Relaxed structures from a DFT study of gaseous ZrCl3(OSiMe3); name: trichloro(trimethylsiloxo)zirconium

They can include metastable forms and fragments. An ion may have rearranged or come apart. Learned potentials proposed many of the starting structures.

The neutral form of ZrCl3(OSiMe3) (3 C, 3 Cl, 9 H, 1 O, 1 Si and 1 Zr atoms, singlet), relaxed in ωB97X-D3(BJ):
18
pbc="F F F"
Zr 0.511 -0.279 2.911
Cl -0.221 -2.398 3.581
Cl -0.686 1.4 4.016
Cl 2.806 -0.04 3.294
C 0.197 1.838 -1.006
Si -0.098 0.054 -0.571
C -1.867 -0.444 -0.859
C 1.089 -1.076 -1.452
O 0.2 -0.106 1.072
H -0.475 2.499 -0.435
H 0.016 2.015 -2.078
H 1.235 2.132 -0.785
H -2.556 0.204 -0.296
H -2.126 -0.366 -1.927
H -2.04 -1.485 -0.544
H 0.932 -2.125 -1.153
H 2.132 -0.808 -1.224
H 0.952 -1.012 -2.544

The cation of ZrCl3(OSiMe3) (3 C, 3 Cl, 9 H, 1 O, 1 Si and 1 Zr atoms, charge +1, doublet), relaxed in ωB97X-D3(BJ):
18
pbc="F F F"
Zr -2.434 -1.579 -0.656
Cl -2.254 -3.038 -2.426
Cl -4.41 -0.404 -0.598
Cl -1.973 -2.622 1.365
C 1.53 -1.083 0.578
Si 0.243 0.57 -0.132
C 1.376 1.358 -1.338
C -0.125 1.379 1.473
O -0.944 -0.295 -0.76
H 2.329 -0.49 1.039
H 0.804 -1.572 1.241
H 1.745 -1.564 -0.383
H 0.84 2.226 -1.766
H 2.292 1.728 -0.854
H 1.636 0.681 -2.165
H -0.805 2.225 1.266
H -0.633 0.698 2.172
H 0.784 1.781 1.944

The anion of ZrCl3(OSiMe3) (3 C, 3 Cl, 9 H, 1 O, 1 Si and 1 Zr atoms, charge -1, doublet), relaxed in ωB97X-D3(BJ):
18
pbc="F F F"
Zr 0.562 -0.284 2.88
Cl 0.719 -2.582 3.681
Cl -1.19 1.431 2.818
Cl 2.041 0.827 4.487
C 0.38 1.718 -0.8
Si 0.017 -0.101 -0.524
C -1.832 -0.377 -0.639
C 0.866 -1.101 -1.87
O 0.58 -0.577 0.924
H -0.113 2.319 -0.019
H 0.017 2.057 -1.785
H 1.464 1.913 -0.746
H -2.343 0.195 0.152
H -2.229 -0.057 -1.618
H -2.076 -1.443 -0.5
H 0.673 -2.177 -1.73
H 1.957 -0.948 -1.837
H 0.508 -0.813 -2.873

The neutral form of ZrCl2(OSiMe3) (3 C, 2 Cl, 9 H, 1 O, 1 Si and 1 Zr atoms, doublet), relaxed in ωB97X-D3(BJ):
17
pbc="F F F"
Zr -2.1 0.916 2.193
Cl -4.013 -0.427 2.511
Cl -1.648 2.907 3.372
C -0.346 -1.715 -1.009
Si 0.261 -0.117 -0.27
C 0.349 1.23 -1.554
C 1.904 -0.347 0.578
O -0.842 0.36 0.887
H 0.346 -2.08 -1.785
H -0.434 -2.498 -0.239
H -1.337 -1.584 -1.474
H -0.633 1.389 -2.027
H 1.069 0.972 -2.347
H 0.669 2.183 -1.103
H 2.677 -0.66 -0.142
H 2.239 0.591 1.049
H 1.839 -1.119 1.362

The cation of ZrCl2(OSiMe3) (3 C, 2 Cl, 9 H, 1 O, 1 Si and 1 Zr atoms, charge +1, singlet), relaxed in ωB97X-D3(BJ):
17
pbc="F F F"
Zr -1.639 0.009 1.662
Cl -3.597 1.158 1.304
Cl -1.168 -0.84 3.746
C -0.285 0.245 -2.11
Si 0.109 -0.403 -0.439
C 1.666 -1.342 -0.194
C 0.195 1.183 0.786
O -1.206 -1.178 0.258
H -1.205 0.849 -2.108
H 0.54 0.857 -2.505
H -0.438 -0.6 -2.801
H 1.821 -1.611 0.863
H 2.538 -0.768 -0.545
H 1.622 -2.277 -0.776
H 1.064 1.648 0.293
H 0.552 1.076 1.836
H -0.567 1.994 0.728

The anion of ZrCl2(OSiMe3) (3 C, 2 Cl, 9 H, 1 O, 1 Si and 1 Zr atoms, charge -1, singlet), relaxed in ωB97X-D3(BJ):
17
pbc="F F F"
Zr -2.152 0.931 2.239
Cl -4.058 -0.515 2.502
Cl -1.691 2.992 3.396
C -0.349 -1.696 -1.007
Si 0.23 -0.095 -0.218
C 0.364 1.224 -1.545
C 1.924 -0.367 0.54
O -0.821 0.37 0.925
H 0.349 -2.038 -1.79
H -0.433 -2.49 -0.246
H -1.344 -1.563 -1.462
H -0.619 1.402 -2.009
H 1.077 0.933 -2.336
H 0.702 2.177 -1.106
H 2.661 -0.684 -0.217
H 2.287 0.561 1.011
H 1.873 -1.141 1.324
